Relaxed structures: I-42m Zr3GeO8(101) on P31c Si3N4(10-10)

3 cells of Zr3GeO8(101) on 2 of Si3N4(10-10), with [1-3-1] along [1-213]; the film is strained by +3.1% and −3.1% in the plane and +0.4% along its normal. The learned potential PET-MAD placed the film on the substrate, for up to three pairs of terminations. DFT then relaxed up to 6 Å on each side of the interface, with the rest of the substrate held and the rest of the film rigid, and the same atoms of each slab alone.

The strained slab of I-42m Zr3GeO8(101) alone (12 Ge, 96 O and 36 Zr atoms), relaxed in r2SCAN+rVV10:
144
Lattice="5.6136 7.7442 0 -5.6136 7.7442 0 0 0 32" pbc="T T F"
O 0.614 5.198 7.143
O -4.999 7.779 7.143
O 0.614 10.361 7.143
O -2.668 4.669 7.551
O 2.945 7.251 7.551
O -2.668 9.832 7.551
Zr -0.842 4.028 7.838
Zr 4.772 6.609 7.838
Zr -0.842 9.191 7.838
O 3.391 4.938 8.496
O -2.223 7.52 8.496
O 3.391 10.101 8.496
Zr 1.562 6.212 8.568
Zr -4.051 8.794 8.568
Zr 1.562 11.375 8.568
O 0.374 2.781 9.025
O 0.374 7.944 9.025
O 0.374 13.107 9.025
O -0.62 5.265 9.418
O 4.993 7.846 9.418
O -0.62 10.427 9.418
Ge -1.899 6.449 9.851
Ge 3.714 9.03 9.851
Ge -1.899 11.612 9.851
O -3.083 5.299 10.467
O 1.737 5.313 10.474
O -3.876 7.894 10.474
O 2.531 7.881 10.467
O -3.083 10.462 10.467
O 1.737 10.476 10.474
Zr 0.551 3.671 10.963
Zr 0.551 8.833 10.963
Zr 0.551 13.996 10.963
O -1.353 2.298 11.191
O -1.353 7.461 11.191
O -1.353 12.624 11.191
O -0.928 4.723 11.953
O 4.686 7.304 11.953
O -0.928 9.886 11.953
Zr 2.809 6.321 12.117
Zr -2.805 8.903 12.117
Zr 2.809 11.484 12.117
O 0.942 2.159 12.307
O 0.942 7.322 12.307
O 0.942 12.485 12.307
O 1.401 4.817 13.005
O -4.213 7.399 13.005
O 1.401 9.98 13.005
Zr -0.534 1.1 13.231
Zr -0.534 6.262 13.231
Zr -0.534 11.425 13.231
O -1.748 2.722 13.713
O -1.747 7.884 13.713
O -1.748 13.047 13.713
O -2.56 5.227 13.795
O 3.054 7.808 13.795
O -2.56 10.39 13.795
Ge 1.785 3.747 14.376
Ge -3.829 6.328 14.376
Ge 1.785 8.909 14.376
O 0.495 2.679 14.971
O -0.316 5.322 15.042
O 0.495 7.842 14.971
O 5.297 7.903 15.042
O -0.316 10.484 15.042
O 0.495 13.004 14.971
Zr -1.514 3.682 15.508
Zr 4.1 6.263 15.508
Zr -1.514 8.845 15.508
O 2.169 4.8 15.759
O -3.445 7.382 15.759
O 2.169 9.963 15.759
O -3.015 4.718 16.455
O 2.598 7.3 16.455
O -3.015 9.881 16.455
Zr 0.731 1.142 16.646
Zr 0.731 6.304 16.646
Zr 0.731 11.467 16.646
O -1.131 2.154 16.846
O -1.131 7.317 16.846
O -1.131 12.479 16.846
O -0.696 4.817 17.541
O 4.918 7.399 17.541
O -0.696 9.98 17.541
Zr -2.63 6.262 17.767
Zr 2.984 8.844 17.767
Zr -2.63 11.425 17.767
O 1.77 5.303 18.249
O -3.844 7.884 18.249
O 1.77 10.466 18.249
O 0.958 2.646 18.331
O 0.958 7.808 18.331
O 0.958 12.971 18.331
Ge -0.312 3.747 18.912
Ge -0.312 8.909 18.912
Ge -0.312 14.072 18.912
O -1.601 2.679 19.507
O -1.601 7.842 19.507
O -1.601 13.004 19.507
O -2.412 5.322 19.578
O 3.201 7.903 19.578
O -2.412 10.484 19.578
Zr 1.995 6.23 20.041
Zr -3.619 8.812 20.041
Zr 1.995 11.393 20.041
O 0.098 4.895 20.195
O 0.098 10.057 20.195
O 0.098 15.22 20.195
O 0.547 2.202 21.023
O 0.547 7.365 21.023
O 0.547 12.527 21.023
Zr -1.335 6.322 21.144
Zr 4.279 8.904 21.144
Zr -1.335 11.485 21.144
O 2.451 4.77 21.415
O -3.162 7.351 21.415
O 2.451 9.933 21.415
O -2.657 4.902 22.232
O 2.957 7.484 22.232
O -2.657 10.065 22.232
Zr 1.053 3.619 22.408
Zr 1.053 8.782 22.408
Zr 1.053 13.945 22.408
O -0.092 0.18 22.611
O -0.092 5.343 22.611
O -0.092 10.505 22.611
O -1.117 2.592 23.075
O -1.117 7.755 23.075
O -1.117 12.918 23.075
Ge -2.223 3.916 23.685
Ge 3.39 6.498 23.685
Ge -2.223 9.079 23.685
O 1.112 2.877 24.222
O 1.112 8.04 24.222
O 1.112 13.202 24.222
Zr 0.092 1.129 24.299
O 2.001 5.573 24.274
Zr 0.092 6.292 24.299
O -3.612 8.155 24.274
O 2.001 10.736 24.274
Zr 0.092 11.455 24.299
O -1.404 4.94 24.864
O 4.21 7.522 24.864
O -1.404 10.103 24.864
